Relaxed structures: Fd-3m ZrMo2(110) on Pbcn BiVO4(010)

2 cells of ZrMo2(110) on 3 of BiVO4(010), with [1-10] along [001]; the film is strained by −0.9% and −2.0% in the plane and +1.3% along its normal. The learned potential PET-MAD placed the film on the substrate, for up to three pairs of terminations. DFT then relaxed up to 6 Å on each side of the interface, with the rest of the substrate held and the rest of the film rigid, and the same atoms of each slab alone.

The interface (24 Bi, 40 Mo, 96 O, 24 V and 20 Zr atoms), relaxed in r2SCAN+rVV10:
204
Lattice="0 5.2567 0 -15.0413 0 0 0 0 50.4" pbc="T T F"
O -11.775 0.197 7.056
O -6.762 0.197 7.056
O -1.748 0.197 7.056
O -13.301 2.43 7.062
O -8.287 2.43 7.062
O -3.273 2.43 7.062
V -12.535 1.311 8.012
V -7.521 1.311 8.012
V -2.508 1.311 8.012
Bi -10.027 3.939 8.031
Bi -5.013 3.939 8.031
Bi 0.001 3.939 8.031
O -13.811 0.415 8.929
O -8.797 0.415 8.929
O -3.784 0.415 8.929
O -11.254 2.207 8.924
O -6.24 2.207 8.924
O -1.226 2.207 8.924
O -13.842 3.08 9.775
O -8.829 3.08 9.775
O -3.815 3.08 9.775
O -11.226 4.799 9.773
O -6.212 4.799 9.773
O -1.198 4.799 9.773
V -12.535 3.944 10.613
V -7.521 3.944 10.613
V -2.508 3.944 10.613
Bi -10.028 1.316 10.723
Bi -5.014 1.316 10.723
Bi 0 1.316 10.723
O -11.82 2.84 11.646
O -6.806 2.84 11.646
O -1.792 2.84 11.646
O -13.249 5.048 11.647
O -8.235 5.048 11.647
O -3.222 5.048 11.647
O -10.765 0.214 13.002
O -5.751 0.214 13.002
O -0.737 0.214 13.002
O -14.304 2.415 13.002
O -9.29 2.415 13.002
O -4.276 2.415 13.002
Bi -12.534 3.942 13.897
Bi -7.521 3.942 13.897
Bi -2.507 3.942 13.897
V -10.027 1.314 14.05
V -5.014 1.314 14.05
V 0 1.314 14.05
O -13.762 0.438 14.905
O -8.749 0.438 14.905
O -3.735 0.438 14.905
O -11.306 2.19 14.905
O -6.293 2.19 14.905
O -1.279 2.19 14.905
O -13.762 3.066 15.715
O -8.749 3.066 15.715
O -3.735 3.066 15.715
O -11.306 4.819 15.715
O -6.293 4.819 15.715
O -1.279 4.819 15.715
V -10.027 3.942 16.57
V -5.014 3.942 16.57
V 0 3.942 16.57
Bi -12.534 1.314 16.723
Bi -7.521 1.314 16.723
Bi -2.507 1.314 16.723
O -10.765 2.842 17.618
O -5.751 2.842 17.618
O -0.737 2.842 17.618
O -14.304 5.043 17.618
O -9.29 5.043 17.618
O -4.276 5.043 17.618
O -11.797 0.214 18.965
O -6.783 0.214 18.965
O -1.77 0.214 18.965
O -13.272 2.415 18.965
O -8.258 2.415 18.965
O -3.244 2.415 18.965
Bi -10.027 3.942 19.86
Bi -5.014 3.942 19.86
Bi 0 3.942 19.86
V -12.534 1.314 20.012
V -7.521 1.314 20.012
V -2.507 1.314 20.012
O -13.813 0.438 20.868
O -8.799 0.438 20.868
O -3.786 0.438 20.868
O -11.256 2.19 20.868
O -6.242 2.19 20.868
O -1.228 2.19 20.868
O -13.813 3.066 21.677
O -8.799 3.066 21.677
O -3.786 3.066 21.677
O -11.256 4.819 21.677
O -6.242 4.819 21.677
O -1.228 4.819 21.677
V -12.534 3.942 22.533
V -7.521 3.942 22.533
V -2.507 3.942 22.533
Bi -10.027 1.314 22.685
Bi -5.014 1.314 22.685
Bi 0 1.314 22.685
O -11.797 2.842 23.58
O -6.783 2.842 23.58
O -1.77 2.842 23.58
O -13.272 5.043 23.58
O -8.258 5.043 23.58
O -3.244 5.043 23.58
O -5.834 0.387 24.908
O -9.355 2.589 24.905
O -10.757 0.303 25.001
O -14.312 2.567 24.995
O -4.257 2.576 24.986
O -0.779 0.415 25.127
Bi -2.478 3.857 25.69
Bi -12.343 3.941 25.83
Bi -7.537 4.127 25.85
V -4.9 1.312 25.961
V -9.882 1.399 25.97
V -14.845 1.399 26.07
O -3.44 0.438 26.5
O -13.445 0.466 26.561
O -8.47 0.648 26.594
O -10.966 2.239 27.093
O -5.815 2.031 27.222
O -0.9 2.25 27.293
O -5.879 4.619 27.395
O -13.531 2.979 27.727
O -3.426 3.108 27.712
O -11.077 4.79 27.728
O -8.627 3.437 27.776
O -0.675 4.886 27.906
V -5.107 3.459 28.307
Bi -2.474 1.167 28.456
Bi -12.411 1.268 28.571
V -0.007 3.563 28.637
V -9.994 3.837 28.668
O -10.949 2.628 29.73
Bi -7.248 1.709 29.78
O -4.808 4.327 29.796
O -1.219 2.826 29.916
O -9.521 4.967 30.012
O -13.845 4.226 30.067
O -4.008 1.719 30.174
Zr -9.986 1.512 31.344
Mo -12.64 2.926 31.35
Mo -5.073 0.365 31.399
Mo -5.094 3.009 31.409
Zr -0.463 4.174 31.449
Zr -8.008 4.273 31.422
Mo -12.874 0.329 31.474
Zr -2.357 1.76 31.524
Mo -7.056 1.639 32.734
Mo -10.906 4.251 32.749
Mo -14.544 1.645 32.798
Mo -3.317 4.305 32.83
Mo -8.964 2.941 34.044
Mo -8.966 0.317 34.065
Mo -1.428 0.331 34.123
Zr -11.779 1.64 34.084
Zr -4.279 1.659 34.117
Mo -1.416 2.959 34.124
Zr -13.632 4.264 34.106
Zr -6.137 4.281 34.07
Mo -14.593 1.638 35.495
Mo -7.089 1.647 35.466
Mo -10.831 4.269 35.464
Mo -3.316 4.281 35.507
Mo -12.719 0.331 36.827
Mo -5.198 0.331 36.827
Zr -9.899 1.645 36.828
Zr -2.378 1.645 36.828
Mo -12.719 2.96 36.828
Mo -5.198 2.96 36.828
Zr -8.017 4.274 36.828
Zr -0.496 4.274 36.828
Mo -14.598 1.645 38.186
Mo -7.077 1.645 38.186
Mo -10.839 4.275 38.187
Mo -3.319 4.275 38.187
Mo -8.957 0.33 39.525
Mo -1.436 0.33 39.525
Zr -11.775 1.647 39.548
Zr -4.255 1.647 39.548
Mo -8.955 2.958 39.522
Mo -1.435 2.958 39.522
Zr -13.656 4.276 39.547
Zr -6.136 4.276 39.547
Mo -14.611 1.646 40.875
Mo -7.09 1.646 40.875
Mo -10.822 4.273 40.873
Mo -3.301 4.273 40.873
Zr -9.885 1.647 42.178
Zr -2.364 1.647 42.178
Zr -8.027 4.276 42.181
Zr -0.506 4.276 42.181
Mo -12.716 0.325 42.256
Mo -5.195 0.325 42.256
Mo -12.719 2.954 42.257
Mo -5.199 2.954 42.257
Mo -14.613 1.642 43.363
Mo -7.093 1.642 43.363
Mo -10.819 4.266 43.36
Mo -3.299 4.266 43.36

The strained slab of Fd-3m ZrMo2(110) alone (40 Mo and 20 Zr atoms), relaxed in r2SCAN+rVV10:
60
Lattice="0 5.2567 0 -15.0413 0 0 0 0 25.6" pbc="T T F"
Mo -12.606 0.296 6.878
Mo -5.065 0.291 6.871
Zr -9.911 1.682 6.885
Zr -2.388 1.673 6.885
Mo -12.749 2.939 6.876
Mo -5.233 2.914 6.87
Zr -7.912 4.308 6.886
Zr -0.399 4.303 6.884
Mo -14.545 1.663 8.102
Mo -7.028 1.666 8.102
Mo -10.794 4.297 8.104
Mo -3.277 4.29 8.103
Mo -8.898 0.374 9.465
Mo -1.379 0.372 9.465
Zr -11.748 1.669 9.475
Zr -4.228 1.666 9.475
Mo -8.924 3.002 9.465
Mo -1.401 3 9.463
Zr -13.594 4.296 9.476
Zr -6.074 4.295 9.474
Mo -14.556 1.676 10.87
Mo -7.036 1.676 10.869
Mo -10.787 4.306 10.871
Mo -3.266 4.304 10.87
Mo -12.671 0.36 12.201
Mo -5.151 0.36 12.201
Zr -9.852 1.675 12.202
Zr -2.331 1.675 12.202
Mo -12.671 2.99 12.202
Mo -5.151 2.99 12.202
Zr -7.97 4.303 12.202
Zr -0.449 4.303 12.202
Mo -14.55 1.675 13.56
Mo -7.03 1.675 13.56
Mo -10.792 4.305 13.562
Mo -3.271 4.305 13.562
Mo -8.909 0.359 14.899
Mo -1.389 0.359 14.899
Zr -11.728 1.677 14.922
Zr -4.207 1.677 14.922
Mo -8.908 2.987 14.896
Mo -1.387 2.987 14.896
Zr -13.609 4.305 14.922
Zr -6.088 4.305 14.922
Mo -14.564 1.675 16.249
Mo -7.043 1.675 16.249
Mo -10.774 4.303 16.247
Mo -3.254 4.303 16.247
Mo -12.668 0.354 17.63
Mo -5.148 0.354 17.63
Zr -9.837 1.677 17.553
Zr -2.317 1.677 17.553
Mo -12.672 2.983 17.632
Mo -5.151 2.983 17.632
Zr -7.979 4.305 17.555
Zr -0.459 4.305 17.555
Mo -14.566 1.671 18.737
Mo -7.045 1.671 18.737
Mo -10.772 4.295 18.734
Mo -3.252 4.295 18.734

The interface (24 Bi, 40 Mo, 96 O, 24 V and 20 Zr atoms), relaxed in r2SCAN+rVV10:
204
Lattice="0 5.2567 0 -15.0413 0 0 0 0 50.4" pbc="T T F"
O -11.775 0.197 7.078
O -6.762 0.197 7.078
O -1.748 0.197 7.078
O -13.301 2.43 7.085
O -8.287 2.43 7.085
O -3.273 2.43 7.085
V -12.535 1.311 8.034
V -7.521 1.311 8.034
V -2.508 1.311 8.034
Bi -10.027 3.939 8.053
Bi -5.013 3.939 8.053
Bi 0.001 3.939 8.053
O -11.254 2.207 8.946
O -6.24 2.207 8.946
O -1.226 2.207 8.946
O -13.811 0.415 8.952
O -8.797 0.415 8.952
O -3.784 0.415 8.952
O -13.842 3.08 9.798
O -8.829 3.08 9.798
O -3.815 3.08 9.798
O -11.226 4.799 9.795
O -6.212 4.799 9.795
O -1.198 4.799 9.795
V -12.535 3.944 10.635
V -7.521 3.944 10.635
V -2.508 3.944 10.635
Bi -10.028 1.316 10.745
Bi -5.014 1.316 10.745
Bi 0 1.316 10.745
O -11.82 2.84 11.668
O -6.806 2.84 11.668
O -1.792 2.84 11.668
O -13.249 5.048 11.669
O -8.235 5.048 11.669
O -3.222 5.048 11.669
O -10.765 0.214 13.024
O -5.751 0.214 13.024
O -0.737 0.214 13.024
O -14.304 2.415 13.024
O -9.29 2.415 13.024
O -4.276 2.415 13.024
Bi -12.534 3.942 13.919
Bi -7.521 3.942 13.919
Bi -2.507 3.942 13.919
V -10.027 1.314 14.072
V -5.014 1.314 14.072
V 0 1.314 14.072
O -13.762 0.438 14.928
O -8.749 0.438 14.928
O -3.735 0.438 14.928
O -11.306 2.19 14.928
O -6.293 2.19 14.928
O -1.279 2.19 14.928
O -13.762 3.066 15.737
O -8.749 3.066 15.737
O -3.735 3.066 15.737
O -11.306 4.819 15.737
O -6.293 4.819 15.737
O -1.279 4.819 15.737
V -10.027 3.942 16.593
V -5.014 3.942 16.593
V 0 3.942 16.593
Bi -12.534 1.314 16.745
Bi -7.521 1.314 16.745
Bi -2.507 1.314 16.745
O -10.765 2.842 17.64
O -5.751 2.842 17.64
O -0.737 2.842 17.64
O -14.304 5.043 17.64
O -9.29 5.043 17.64
O -4.276 5.043 17.64
O -11.797 0.214 18.987
O -6.783 0.214 18.987
O -1.77 0.214 18.987
O -13.272 2.415 18.987
O -8.258 2.415 18.987
O -3.244 2.415 18.987
Bi -10.027 3.942 19.882
Bi -5.014 3.942 19.882
Bi 0 3.942 19.882
V -12.534 1.314 20.034
V -7.521 1.314 20.034
V -2.507 1.314 20.034
O -13.813 0.438 20.89
O -8.799 0.438 20.89
O -3.786 0.438 20.89
O -11.256 2.19 20.89
O -6.242 2.19 20.89
O -1.228 2.19 20.89
O -13.813 3.066 21.699
O -8.799 3.066 21.699
O -3.786 3.066 21.699
O -11.256 4.819 21.699
O -6.242 4.819 21.699
O -1.228 4.819 21.699
V -12.534 3.942 22.555
V -7.521 3.942 22.555
V -2.507 3.942 22.555
Bi -10.027 1.314 22.708
Bi -5.014 1.314 22.708
Bi 0 1.314 22.708
O -11.797 2.842 23.603
O -6.783 2.842 23.603
O -1.77 2.842 23.603
O -13.272 5.043 23.603
O -8.258 5.043 23.603
O -3.244 5.043 23.603
O -9.009 2.133 24.838
O -5.936 0.447 24.976
O -10.876 0.4 25.106
O -4.034 2.182 25.398
O -0.953 0.624 25.487
O -0.095 3.2 25.582
Bi -7.385 4.015 25.842
Bi -2.243 4.089 25.787
Bi -12.542 4.452 25.865
O -13.336 1.29 26.009
V -9.837 1.423 26.076
V -5.1 1.24 26.246
V -14.927 1.704 26.322
O -10.928 2.726 26.676
O -9.081 5.115 26.944
O -4.028 0.046 27.096
O -5.924 2.595 27.214
O -8.616 2.509 27.369
O -6.519 5.251 27.466
O -14.011 4.584 27.738
V -9.985 3.774 27.916
O -1.553 4.463 27.934
O -11.414 4.935 27.877
O -0.15 2.114 28.09
Bi -2.5 1.373 28.423
V -5.292 4.213 28.553
V -0.066 3.889 28.73
Bi -7.371 1.569 28.867
O -3.991 3.017 28.953
Bi -12.49 1.997 29.12
O -5.057 0.539 29.567
O -9.465 3.382 29.786
O -6.717 3.72 29.776
Mo -11.086 4.696 29.895
O -9.355 0.632 29.974
Mo -3.477 4.527 30.207
O -1.729 3.305 30.285
O -14.417 4.623 30.317
Zr -10.273 1.989 31.329
Zr -8.32 4.541 31.292
Mo -13.201 0.733 31.547
Mo -5.457 0.78 31.54
Mo -5.631 3.203 31.491
Mo -13.111 3.346 31.553
Zr -2.71 2.031 31.662
Zr -0.893 4.63 31.727
Mo -11.24 4.633 32.813
Mo -7.473 1.982 32.862
Mo -3.739 4.604 32.924
Mo -14.953 2.003 32.989
Mo -9.332 0.677 34.118
Mo -9.338 3.306 34.135
Zr -12.116 1.998 34.191
Zr -6.534 4.595 34.18
Mo -1.824 0.678 34.289
Zr -4.666 1.984 34.263
Mo -1.825 3.306 34.287
Zr -13.998 4.635 34.273
Mo -14.954 1.999 35.638
Mo -7.474 1.985 35.591
Mo -11.17 4.62 35.575
Mo -3.707 4.616 35.625
Mo -13.088 0.675 36.955
Mo -5.567 0.675 36.955
Zr -10.268 1.99 36.956
Zr -2.748 1.99 36.956
Mo -13.088 3.304 36.956
Mo -5.567 3.304 36.956
Zr -8.386 4.618 36.956
Zr -0.865 4.618 36.956
Mo -14.971 1.989 38.299
Mo -7.451 1.989 38.299
Mo -11.196 4.618 38.304
Mo -3.675 4.618 38.304
Zr -12.168 1.989 39.643
Zr -4.648 1.989 39.643
Mo -9.306 0.688 39.658
Mo -1.785 0.688 39.658
Mo -9.303 3.287 39.656
Mo -1.782 3.287 39.656
Zr -14.042 4.619 39.673
Zr -6.522 4.619 39.673
Mo -11.242 4.618 40.945
Mo -3.721 4.618 40.945
Mo -14.982 1.991 41.134
Mo -7.461 1.991 41.134
Mo -13.219 0.72 42.33
Mo -5.698 0.72 42.33
Zr -10.415 1.992 42.269
Zr -2.894 1.992 42.269
Mo -13.223 3.267 42.326
Mo -5.702 3.267 42.326
Zr -8.486 4.621 42.301
Zr -0.965 4.621 42.301
Mo -11.361 4.622 43.365
Mo -3.84 4.622 43.365

The strained slab of Fd-3m ZrMo2(110) alone (40 Mo and 20 Zr atoms), relaxed in r2SCAN+rVV10:
60
Lattice="0 5.2567 0 -15.0413 0 0 0 0 25.92" pbc="T T F"
Mo -11.359 4.607 6.461
Mo -3.838 4.607 6.461
Mo -13.241 0.684 7.547
Mo -5.72 0.684 7.547
Mo -13.241 3.273 7.548
Mo -5.72 3.273 7.548
Zr -10.469 1.979 7.607
Zr -2.948 1.979 7.607
Zr -8.515 4.607 7.574
Zr -0.995 4.607 7.574
Mo -15.034 1.979 8.798
Mo -7.514 1.979 8.798
Mo -11.289 4.607 8.943
Mo -3.768 4.607 8.943
Mo -9.407 0.674 10.24
Mo -1.887 0.674 10.24
Zr -12.276 1.979 10.233
Zr -4.755 1.979 10.233
Mo -9.407 3.284 10.24
Mo -1.887 3.284 10.24
Zr -14.132 4.607 10.217
Zr -6.612 4.607 10.217
Mo -7.556 1.979 11.607
Mo -0.035 1.979 11.607
Mo -11.317 4.607 11.62
Mo -3.797 4.607 11.62
Mo -13.188 0.664 12.958
Mo -5.668 0.664 12.958
Zr -10.369 1.978 12.959
Zr -2.848 1.978 12.959
Mo -13.188 3.293 12.959
Mo -5.668 3.293 12.959
Zr -8.486 4.607 12.959
Zr -0.966 4.607 12.959
Mo -7.551 1.978 14.302
Mo -0.03 1.978 14.302
Mo -11.296 4.607 14.307
Mo -3.775 4.607 14.307
Zr -12.269 1.978 15.646
Zr -4.748 1.978 15.646
Mo -9.406 0.677 15.661
Mo -1.886 0.677 15.661
Mo -9.403 3.276 15.659
Mo -1.883 3.276 15.659
Zr -14.143 4.608 15.676
Zr -6.622 4.608 15.676
Mo -11.342 4.607 16.948
Mo -3.822 4.607 16.948
Mo -7.562 1.98 17.137
Mo -0.041 1.98 17.137
Mo -13.319 0.709 18.332
Mo -5.799 0.709 18.332
Zr -10.515 1.98 18.272
Zr -2.995 1.98 18.272
Mo -13.323 3.256 18.328
Mo -5.802 3.256 18.328
Zr -8.586 4.61 18.304
Zr -1.066 4.61 18.304
Mo -11.461 4.611 19.368
Mo -3.941 4.611 19.368

The interface (24 Bi, 40 Mo, 96 O, 24 V and 20 Zr atoms), relaxed in r2SCAN+rVV10:
204
Lattice="0 5.2567 0 -15.0413 0 0 0 0 50.4" pbc="T T F"
O -11.775 0.197 7.081
O -6.762 0.197 7.081
O -1.748 0.197 7.081
O -13.301 2.43 7.088
O -8.287 2.43 7.088
O -3.273 2.43 7.088
V -12.535 1.311 8.037
V -7.521 1.311 8.037
V -2.508 1.311 8.037
Bi -10.027 3.939 8.056
Bi -5.013 3.939 8.056
Bi 0.001 3.939 8.056
O -11.254 2.207 8.949
O -6.24 2.207 8.949
O -1.226 2.207 8.949
O -13.811 0.415 8.955
O -8.797 0.415 8.955
O -3.784 0.415 8.955
O -13.842 3.08 9.801
O -8.829 3.08 9.801
O -3.815 3.08 9.801
O -11.226 4.799 9.798
O -6.212 4.799 9.798
O -1.198 4.799 9.798
V -12.535 3.944 10.638
V -7.521 3.944 10.638
V -2.508 3.944 10.638
Bi -10.028 1.316 10.748
Bi -5.014 1.316 10.748
Bi 0 1.316 10.748
O -11.82 2.84 11.671
O -6.806 2.84 11.671
O -1.792 2.84 11.671
O -13.249 5.048 11.672
O -8.235 5.048 11.672
O -3.222 5.048 11.672
O -10.765 0.214 13.027
O -5.751 0.214 13.027
O -0.737 0.214 13.027
O -14.304 2.415 13.027
O -9.29 2.415 13.027
O -4.276 2.415 13.027
Bi -12.534 3.942 13.922
Bi -7.521 3.942 13.922
Bi -2.507 3.942 13.922
V -10.027 1.314 14.075
V -5.014 1.314 14.075
V 0 1.314 14.075
O -13.762 0.438 14.931
O -8.749 0.438 14.931
O -3.735 0.438 14.931
O -11.306 2.19 14.931
O -6.293 2.19 14.931
O -1.279 2.19 14.931
O -13.762 3.066 15.74
O -8.749 3.066 15.74
O -3.735 3.066 15.74
O -11.306 4.819 15.74
O -6.293 4.819 15.74
O -1.279 4.819 15.74
V -10.027 3.942 16.596
V -5.014 3.942 16.596
V 0 3.942 16.596
Bi -12.534 1.314 16.748
Bi -7.521 1.314 16.748
Bi -2.507 1.314 16.748
O -10.765 2.842 17.643
O -5.751 2.842 17.643
O -0.737 2.842 17.643
O -14.304 5.043 17.643
O -9.29 5.043 17.643
O -4.276 5.043 17.643
O -11.797 0.214 18.99
O -6.783 0.214 18.99
O -1.77 0.214 18.99
O -13.272 2.415 18.99
O -8.258 2.415 18.99
O -3.244 2.415 18.99
Bi -10.027 3.942 19.885
Bi -5.014 3.942 19.885
Bi 0 3.942 19.885
V -12.534 1.314 20.037
V -7.521 1.314 20.037
V -2.507 1.314 20.037
O -13.813 0.438 20.893
O -8.799 0.438 20.893
O -3.786 0.438 20.893
O -11.256 2.19 20.893
O -6.242 2.19 20.893
O -1.228 2.19 20.893
O -13.813 3.066 21.702
O -8.799 3.066 21.702
O -3.786 3.066 21.702
O -11.256 4.819 21.702
O -6.242 4.819 21.702
O -1.228 4.819 21.702
V -12.534 3.942 22.558
V -7.521 3.942 22.558
V -2.507 3.942 22.558
Bi -10.027 1.314 22.711
Bi -5.014 1.314 22.711
Bi 0 1.314 22.711
O -11.797 2.842 23.606
O -6.783 2.842 23.606
O -1.77 2.842 23.606
O -13.272 5.043 23.606
O -8.258 5.043 23.606
O -3.244 5.043 23.606
O -4.32 2.476 24.849
O -0.78 0.261 24.894
O -9.254 2.43 24.923
O -10.767 0.22 25.047
O -14.242 2.417 24.973
O -5.887 0.243 25.144
Bi -12.471 3.85 25.747
Bi -7.532 4.111 25.692
Bi -2.482 4.093 25.762
V -14.934 1.241 25.991
V -9.932 1.327 26.024
V -5.012 1.471 26.014
O -13.643 0.391 26.685
O -8.586 0.48 26.721
O -3.603 0.614 26.754
O -11.103 2.334 26.891
O -1.053 2.244 26.983
O -6.01 2.4 26.953
O -1.119 4.887 27.403
O -13.624 3.084 27.681
O -3.304 3.214 28.074
V -0.041 3.799 28.332
O -10.827 0.046 28.39
Bi -2.322 1.244 28.486
Bi -12.178 1.939 29.017
O -9.188 3.092 29.185
O -5.173 4.928 29.314
O -0.871 2.758 29.517
V -10.532 4.097 29.513
O -14.498 4.922 29.5
V -4.086 3.679 29.583
Bi -7.765 0.402 30.092
O -4.56 2.182 30.366
Mo -13.301 0.009 30.957
O -2.987 4.356 30.998
O -11.378 4.708 31.145
O -10.588 2.027 31.193
Mo -8.731 2.987 31.219
Mo -5.121 0.44 31.312
Mo -1.305 2.978 31.49
Zr -9.937 0.404 32.448
Zr -4.186 2.975 32.476
Zr -2.266 0.371 32.649
Mo -14.458 1.621 32.603
Zr -11.757 3.03 32.575
Mo -6.999 4.287 32.639
Mo -7.021 1.698 32.669
Mo -14.58 4.259 32.742
Mo -12.717 0.412 34.032
Mo -5.145 0.352 33.992
Mo -8.918 3.027 33.994
Mo -1.415 2.979 34.097
Zr -7.982 0.376 35.314
Mo -10.781 1.695 35.29
Mo -3.284 1.686 35.34
Zr -6.086 2.994 35.336
Mo -10.787 4.328 35.304
Zr -0.442 0.377 35.391
Zr -13.586 2.997 35.361
Mo -3.288 4.318 35.353
Mo -12.66 0.369 36.704
Mo -5.139 0.369 36.704
Mo -8.902 2.999 36.705
Mo -1.381 2.999 36.705
Zr -9.84 0.369 38.062
Zr -2.319 0.369 38.062
Mo -14.541 1.683 38.061
Mo -7.021 1.683 38.061
Zr -11.722 2.997 38.063
Zr -4.201 2.997 38.063
Mo -14.541 4.312 38.062
Mo -7.021 4.312 38.062
Mo -12.652 0.37 39.408
Mo -5.131 0.37 39.408
Mo -8.908 2.997 39.408
Mo -1.387 2.997 39.408
Zr -7.954 0.369 40.735
Zr -0.433 0.369 40.735
Zr -13.602 2.998 40.736
Zr -6.082 2.998 40.736
Mo -10.78 1.682 40.784
Mo -3.259 1.682 40.784
Mo -10.777 4.311 40.784
Mo -3.257 4.311 40.784
Mo -12.688 0.37 42.194
Mo -5.167 0.37 42.194
Mo -8.864 2.998 42.201
Mo -1.343 2.998 42.201
Zr -9.766 0.37 43.328
Zr -2.246 0.37 43.328
Mo -14.536 1.682 43.33
Mo -7.016 1.682 43.33
Zr -11.802 3.002 43.323
Zr -4.282 3.002 43.323
Mo -14.548 4.315 43.333
Mo -7.027 4.315 43.333

The strained slab of Fd-3m ZrMo2(110) alone (40 Mo and 20 Zr atoms), relaxed in r2SCAN+rVV10:
60
Lattice="0 5.2567 0 -15.0413 0 0 0 0 25.6" pbc="T T F"
Mo -12.953 0.397 6.899
Mo -5.433 0.397 6.899
Mo -9.336 3.027 6.899
Mo -1.816 3.027 6.899
Mo -14.906 1.713 7.961
Mo -7.385 1.713 7.961
Mo -14.905 4.341 7.959
Mo -7.385 4.341 7.959
Zr -10.204 0.399 8.051
Zr -2.683 0.399 8.051
Zr -12.086 3.027 8.051
Zr -4.566 3.027 8.051
Mo -13.006 0.399 9.359
Mo -5.485 0.399 9.359
Mo -9.285 3.027 9.36
Mo -1.764 3.027 9.36
Zr -8.313 0.399 10.695
Zr -0.792 0.399 10.695
Mo -11.145 1.713 10.738
Mo -3.625 1.713 10.738
Zr -13.978 3.027 10.696
Zr -6.457 3.027 10.696
Mo -11.145 4.341 10.738
Mo -3.625 4.341 10.738
Mo -13.024 0.398 12.071
Mo -5.504 0.398 12.071
Mo -9.266 3.028 12.073
Mo -1.745 3.028 12.073
Zr -10.204 0.398 13.43
Zr -2.683 0.398 13.43
Mo -14.906 1.712 13.429
Mo -7.385 1.712 13.429
Zr -12.086 3.027 13.43
Zr -4.566 3.027 13.43
Mo -14.906 4.341 13.43
Mo -7.385 4.341 13.43
Mo -13.016 0.4 14.775
Mo -5.495 0.4 14.775
Mo -9.272 3.026 14.776
Mo -1.752 3.026 14.776
Zr -8.318 0.399 16.103
Zr -0.797 0.399 16.103
Zr -13.967 3.028 16.103
Zr -6.446 3.028 16.103
Mo -11.145 1.712 16.151
Mo -3.624 1.712 16.151
Mo -11.142 4.34 16.151
Mo -3.621 4.34 16.151
Mo -13.052 0.4 17.562
Mo -5.532 0.4 17.562
Mo -9.228 3.028 17.569
Mo -1.708 3.028 17.569
Zr -10.131 0.4 18.695
Zr -2.61 0.4 18.695
Mo -14.901 1.712 18.697
Mo -7.38 1.712 18.697
Zr -12.167 3.031 18.691
Zr -4.646 3.031 18.691
Mo -14.912 4.345 18.7
Mo -7.391 4.345 18.7
